Relaxed surfaces of La8PdWTa6O32 (P1)

Miller indices refer to the conventional cell with roughly a = 11.2 Å, b = 7.5 Å, c = 7.8 Å, alpha = 90.0°, beta = 90.0°, gamma = 90.0°. A slab's termination, or an adsorbate's site, needn't be the most stable one. Unless it was free, the lattice is the bulk crystal's, which may come from another functional.

A (001) slab (16 La, 64 O, 2 Pd, 12 Ta and 2 W atoms), relaxed in r2SCAN with the first 42 atoms held:
96
Lattice="7.4473 0 0 -0.0151 11.2618 0 0 0 29.8265" pbc="T T F"
O 4.06 8.33 11.925
La 5.571 6.105 12.036
O 7.055 8.314 11.974
La 1.858 11.19 12.045
Ta 3.746 2.915 12.068
Ta 7.409 2.914 12.083
O 0.468 4.816 12.131
O 3.245 4.818 12.1
O 1.854 2.355 12.37
O 1.839 8.001 13.619
O 0.43 10.46 13.848
Ta 7.393 8.548 13.905
Pd 3.725 8.552 13.938
O 3.251 10.51 13.868
La 5.542 0.425 13.977
O 4.094 2.711 13.983
O 7.039 2.723 13.986
La 1.897 5.622 13.959
O 4.197 6.616 14.047
O 6.946 6.657 14.08
O 5.572 9.211 14.225
O 1.853 2.117 15.602
O 0.496 4.665 15.773
O 3.225 4.676 15.795
La 5.568 5.762 15.858
O 0.357 8.623 15.889
O 3.373 8.611 15.945
La 1.851 10.847 15.863
O 6.968 0.872 16.035
Ta 0.021 2.781 15.953
Ta 3.682 2.778 15.968
O 4.185 0.879 16.073
O 5.574 3.335 16.249
O 5.551 8.951 17.533
O 6.966 6.515 17.715
O 4.195 6.584 17.718
La 1.817 5.199 17.848
Ta 0.029 8.407 17.798
W 3.702 8.421 17.827
La 5.622 0.135 17.873
O 0.379 2.994 17.873
O 3.301 2.995 17.873
O 4.123 4.368 7.511
O 7.027 4.35 7.465
O 1.857 2.76 7.685
La 5.593 6.034 7.984
O 3.733 0.799 8.107
O 7.416 0.812 8.068
O 0.367 8.555 8.132
La 1.809 10.518 8.148
O 3.352 8.486 8.243
Ta 0.023 2.733 8.315
Ta 3.687 2.725 8.328
O 5.58 2.464 8.893
O 5.548 8.88 9.712
La 5.602 0.176 9.795
O 6.996 6.414 9.855
O 4.176 6.472 9.898
Ta 0.027 8.371 9.968
W 3.702 8.375 10.037
O 0.484 3.191 10.063
O 3.21 3.183 10.067
La 1.841 5.313 10.211
O 3.205 10.201 10.173
O 0.513 10.259 10.159
O 1.879 7.741 10.393
O 4.197 1.081 11.684
O 6.949 1.081 11.705
O 5.576 3.582 11.72
O 3.17 10.247 17.971
O 0.491 10.283 18.032
O 1.857 7.768 18.13
O 5.559 3.674 19.518
O 6.921 1.082 19.642
O 4.097 8.327 19.593
O 4.222 1.038 19.657
O 6.995 8.366 19.802
Ta 7.384 2.981 19.947
O 0.478 4.911 19.949
La 5.489 6.138 19.905
La 1.841 11.257 19.878
Ta 3.751 2.957 19.976
O 3.217 4.899 20.039
O 1.847 2.403 20.149
O 0.29 10.501 21.522
La 5.634 0.684 21.649
Ta 7.24 8.646 21.645
O 4.157 2.609 21.741
O 7.02 2.677 21.73
La 1.704 5.774 21.712
O 3.399 10.435 21.681
O 6.997 6.708 21.874
O 3.935 6.937 21.87
O 1.662 8.169 22.127
Pd 3.631 8.711 22.255
O 5.599 9.213 22.44

A (001) slab (16 La, 64 O, 2 Pd, 12 Ta and 2 W atoms), relaxed in r2SCAN with the first 42 atoms held:
96
Lattice="7.4473 0 0 -0.0151 11.2618 0 0 0 29.7932" pbc="T T F"
La 5.57 5.739 11.957
O 0.358 8.6 11.987
O 3.375 8.588 12.043
La 1.853 10.824 11.961
O 6.97 0.849 12.134
Ta 0.023 2.758 12.052
Ta 3.683 2.755 12.066
O 4.186 0.855 12.171
O 5.576 3.312 12.347
O 5.552 8.928 13.632
O 6.968 6.492 13.813
O 4.196 6.561 13.816
La 1.818 5.176 13.947
Ta 0.03 8.383 13.897
W 3.704 8.398 13.925
La 5.623 0.112 13.971
O 0.381 2.971 13.972
O 3.302 2.972 13.971
O 3.214 10.214 14.083
O 0.504 10.267 14.088
O 1.892 7.763 14.192
O 5.577 3.57 15.602
O 4.21 1.025 15.739
O 6.945 1.022 15.773
O 4.06 8.33 15.805
Ta 3.746 2.915 15.948
La 5.571 6.105 15.916
O 7.055 8.314 15.854
La 1.858 11.19 15.925
Ta 7.409 2.914 15.963
O 0.468 4.816 16.011
O 3.245 4.818 15.98
O 1.854 2.355 16.25
O 1.839 8.001 17.499
O 0.43 10.46 17.728
O 3.251 10.51 17.748
La 1.897 5.622 17.839
Ta 7.393 8.548 17.785
Pd 3.725 8.552 17.818
La 5.542 0.425 17.857
O 4.094 2.711 17.863
O 7.039 2.723 17.866
O 5.612 3.225 7.513
O 4.034 0.974 7.904
O 7.251 0.963 7.898
O 1.902 2.482 8.028
O 7.018 8.302 8.101
O 4.072 8.367 8.129
La 1.92 11.135 8.119
O 0.321 4.734 8.216
O 3.49 4.762 8.19
La 5.475 6.455 8.181
Ta 3.832 2.878 8.253
Ta 7.376 2.869 8.253
O 1.86 7.967 9.695
La 5.566 0.258 9.852
La 1.88 5.6 9.852
Ta 7.417 8.526 9.895
O 0.483 10.459 9.914
O 3.251 10.527 9.944
Pd 3.739 8.548 10.017
O 7.015 2.648 10.059
O 4.145 2.658 10.064
O 4.187 6.61 10.15
O 6.915 6.638 10.17
O 5.588 9.203 10.369
O 1.855 2.113 11.652
O 0.499 4.622 11.831
O 3.217 4.63 11.847
O 4.195 6.604 18.029
O 6.95 6.671 18.095
O 5.586 9.213 18.112
O 1.849 2.115 19.453
La 1.855 10.912 19.646
O 0.481 4.68 19.785
O 3.219 4.697 19.789
La 5.52 5.811 19.825
O 0.415 8.778 19.779
O 3.363 8.807 19.805
Ta 0.02 2.777 19.873
Ta 3.674 2.766 19.922
O 6.975 0.799 19.978
O 4.172 0.81 20.065
O 5.565 3.313 20.122
O 5.57 7.952 21.072
Ta -0.009 8.439 21.574
W 3.68 8.463 21.564
O 0.277 2.842 21.741
O 3.341 2.919 21.757
La 1.798 4.817 21.807
La 5.692 0.579 21.87
O 1.915 8.958 21.916
O 0.314 6.678 22.134
O 3.473 6.742 22.094
O 6.969 10.048 22.407
O 4.305 9.873 22.473

A (100) slab (8 La, 32 O, 1 Pd, 6 Ta and 1 W atoms), relaxed in r2SCAN with the first 14 atoms held:
48
Lattice="7.4473 0 0 -0.0015 7.7816 0 0 0 26.7122" pbc="T T F"
O 1.907 7.042 11.242
O 4.213 2.992 12.4
O 6.962 3.025 12.359
O 4.211 6.663 12.442
O 6.983 6.659 12.512
La 5.588 0.98 12.905
La 5.585 4.801 13.259
La 1.914 2.901 13.394
La 1.833 6.789 13.828
O 3.262 1.04 14.192
O 0.484 1.071 14.194
O 3.242 4.734 14.345
O 0.512 4.712 14.356
O 5.593 0.657 15.439
O 3.264 2.913 8.519
La 1.891 4.783 8.51
O 0.493 2.854 8.586
O 0.579 6.844 8.75
O 3.271 6.788 8.786
La 1.963 1.04 8.86
O 5.531 3.323 9.974
O 5.58 6.342 10.2
Ta 7.254 2.939 10.424
Pd 3.727 2.912 10.489
O 0.443 4.815 10.46
O 3.286 4.854 10.533
O 4.046 0.848 10.562
O 7.12 0.923 10.585
W 3.844 6.719 10.577
Ta 0.043 6.754 10.607
O 1.845 2.429 10.971
O 5.595 5.264 15.752
Ta 0.047 1.033 16.107
Ta 3.692 1.025 16.114
O 4.213 2.931 16.227
O 6.969 2.933 16.243
O 0.337 6.82 16.152
O 3.412 6.817 16.182
Ta 0.097 4.832 16.252
Ta 3.643 4.832 16.257
O 1.871 1.457 16.472
O 1.871 4.4 16.746
La 5.592 6.799 17.944
O 4.244 0.945 17.997
O 6.948 0.936 17.993
O 4.229 4.878 18.128
O 6.963 4.889 18.128
La 5.598 2.91 18.248

A (010) slab (16 La, 64 O, 2 Pd, 12 Ta and 2 W atoms), relaxed in r2SCAN with the first 40 atoms held:
96
Lattice="7.7816 0 0 -0.0334 11.2618 0 0 0 30.5558" pbc="T T F"
O 6.938 1.083 12.931
O 4.732 6.637 12.936
O 2.823 0.797 12.969
O 1.038 6.484 12.955
O 6.805 8.325 13.009
O 4.894 2.703 13.089
Pd 2.887 2.756 13.44
W 6.775 2.899 13.418
Ta 4.899 8.536 13.39
Ta 1 8.388 13.453
O 0.873 2.973 13.775
O 2.915 8.598 13.802
O 2.99 4.694 13.909
O 6.66 4.736 13.908
O 0.785 10.278 13.914
O 4.998 10.437 13.89
La 2.901 10.886 15.247
O 3.175 2.101 15.289
O 6.483 2.37 15.267
La 0.977 5.2 15.283
La 4.798 5.555 15.28
O 0.655 7.735 15.285
O 5.182 7.983 15.283
La 6.796 11.188 15.326
O 0.818 10.284 16.649
O 3.022 4.656 16.658
O 6.656 4.809 16.679
O 2.917 8.59 16.746
O 4.96 10.447 16.673
O 0.921 2.993 16.77
Ta 2.853 2.766 17.108
Ta 1.014 8.394 17.116
Ta 6.746 2.918 17.192
Ta 4.884 8.539 17.176
O 4.837 2.697 17.519
O 6.804 8.332 17.535
O 2.802 0.854 17.595
O 1.068 6.492 17.625
O 6.942 1.036 17.668
O 4.709 6.654 17.653
O 0.779 7.499 7.836
O 6.68 1.886 7.85
La 0.939 5.231 8.082
La 6.781 10.849 8.1
O 5.168 9.278 8.301
O 2.664 3.722 8.431
O 6.911 4.427 9.113
O 0.826 10.081 9.162
Ta 6.701 2.603 9.564
O 2.955 8.103 9.565
Ta 1.022 8.226 9.553
Ta 4.867 8.233 9.826
O 0.857 2.214 9.901
Ta 2.807 2.543 9.877
O 4.807 2.569 10.028
O 6.855 8.034 10.092
O 6.624 0.538 10.184
O 2.979 0.677 10.155
O 1.093 6.196 10.164
O 4.832 6.37 10.205
La 0.975 0.027 11.435
O 2.658 3.442 11.537
La 6.826 5.924 11.511
O 4.645 9.208 11.469
O 6.933 3.423 11.617
O 1.282 8.866 11.557
La 2.924 5.809 11.688
La 4.832 0.489 11.763
La 6.761 6.138 18.844
La 4.811 0.242 18.942
La 0.994 0.232 18.958
O 2.538 3.219 18.963
O 4.675 9.127 19.024
O 7.034 3.543 19.143
O 1.177 9.084 19.07
La 2.877 5.651 19.19
O 2.903 0.504 20.378
O 5.004 6.046 20.383
O 0.831 6.33 20.411
O 6.693 0.761 20.472
O 4.92 2.692 20.554
W 6.85 2.566 20.747
O 2.964 7.778 20.706
O 6.794 8.185 20.66
Pd 2.907 2.53 20.832
Ta 1.013 8.194 20.755
O 0.909 2.274 20.871
Ta 4.878 8.101 21.167
O 2.863 4.416 21.314
O 4.662 9.842 21.816
O 1.217 9.436 22.132
O 6.723 3.469 22.287
La 4.736 4.852 22.362
La 2.923 11.027 22.577
O 3.262 1.982 22.684
O 4.9 7.166 22.758

A (01-1) slab (16 La, 64 O, 2 Pd, 12 Ta and 2 W atoms), relaxed in r2SCAN with the first 40 atoms held:
96
Lattice="10.7701 0 0 -0.0137 11.2618 0 0 0 25.5858" pbc="T T F"
La 9.923 0.462 10.811
Ta 7.186 2.756 10.786
W 1.846 2.895 10.788
La 4.571 5.193 10.759
O 4.342 7.728 10.977
O 9.716 9.192 10.984
O 7.483 0.845 11.176
O 2.104 4.732 11.218
O 0.04 6.636 11.845
O 5.406 10.279 11.845
O 0.259 2.702 11.852
O 5.557 2.987 11.876
Ta 5.868 8.388 12.051
Ta 0.477 8.535 12.053
La 3.189 11.185 12.135
La 8.568 5.686 12.155
O 2.913 2.368 12.327
O 0.896 10.436 12.342
O 8.287 3.307 12.35
O 6.257 6.487 12.385
O 9.448 0.8 13.201
O 4.018 4.807 13.222
O 1.989 7.983 13.226
O 7.383 8.951 13.219
La 7.17 0.116 13.455
Pd 9.823 2.76 13.493
Ta 4.435 2.917 13.534
La 1.708 5.556 13.495
O 4.904 1.035 13.746
O 4.719 8.33 13.731
O 10.098 8.601 13.723
O 10.223 4.697 13.757
O 8.155 6.491 14.413
O 2.793 10.449 14.379
O 0.538 2.106 14.63
O 5.933 3.542 14.675
La 5.7 6.129 14.789
Ta 8.474 8.395 14.796
Ta 3.084 8.541 14.799
La 0.32 10.891 14.771
O 3.991 1.61 7.066
O 9.333 4.284 7.284
O 0.129 1.485 7.52
O 7.744 7.843 7.842
O 2.36 9.301 7.848
Pd 5.05 2.767 7.927
La 2.237 0.21 8.077
La 7.565 5.704 8.112
O 5.284 4.553 8.227
Ta 10.141 2.964 8.273
O 10.496 8.184 8.445
O 5.074 8.827 8.476
O 3.04 6.628 8.984
O 8.502 10.425 9.034
O 6.278 2 9.151
O 0.743 3.779 9.25
Ta 3.42 8.514 9.205
Ta 8.87 8.526 9.21
La 0.78 6.378 9.468
La 6.189 10.598 9.484
O 8.945 2.491 9.639
O 3.345 2.939 9.793
O 8.952 6.512 9.841
O 3.55 10.541 9.869
O 1.395 1.157 10.139
O 6.99 4.586 10.228
O 1.661 8.41 10.562
O 7.042 8.563 10.556
O 3.24 2.734 15.038
O 8.575 2.869 15.114
O 3.398 6.772 15.495
O 8.756 10.169 15.491
O 6.749 0.849 15.791
O 1.349 4.839 15.787
La 9.548 4.876 16.022
O 6.74 8.142 15.973
O 1.374 8.797 15.966
La 4.088 0.741 16.054
W 6.907 2.854 16.342
Ta 1.423 2.802 16.37
O 9.53 7.533 16.395
O 4.138 9.412 16.409
O 1.787 0.892 16.525
O 7.19 4.669 16.613
O 5.307 2.595 17.086
O 10.599 3.131 17.198
Ta 0.156 8.358 17.332
Ta 5.539 8.591 17.346
La 2.75 5.63 17.59
La 8.156 11.261 17.556
O 7.905 2.218 17.746
O 2.599 3.466 17.725
O 4.85 7.058 18.047
O 10.201 9.882 18.04
O 0.977 7.085 18.362
O 6.387 9.872 18.359
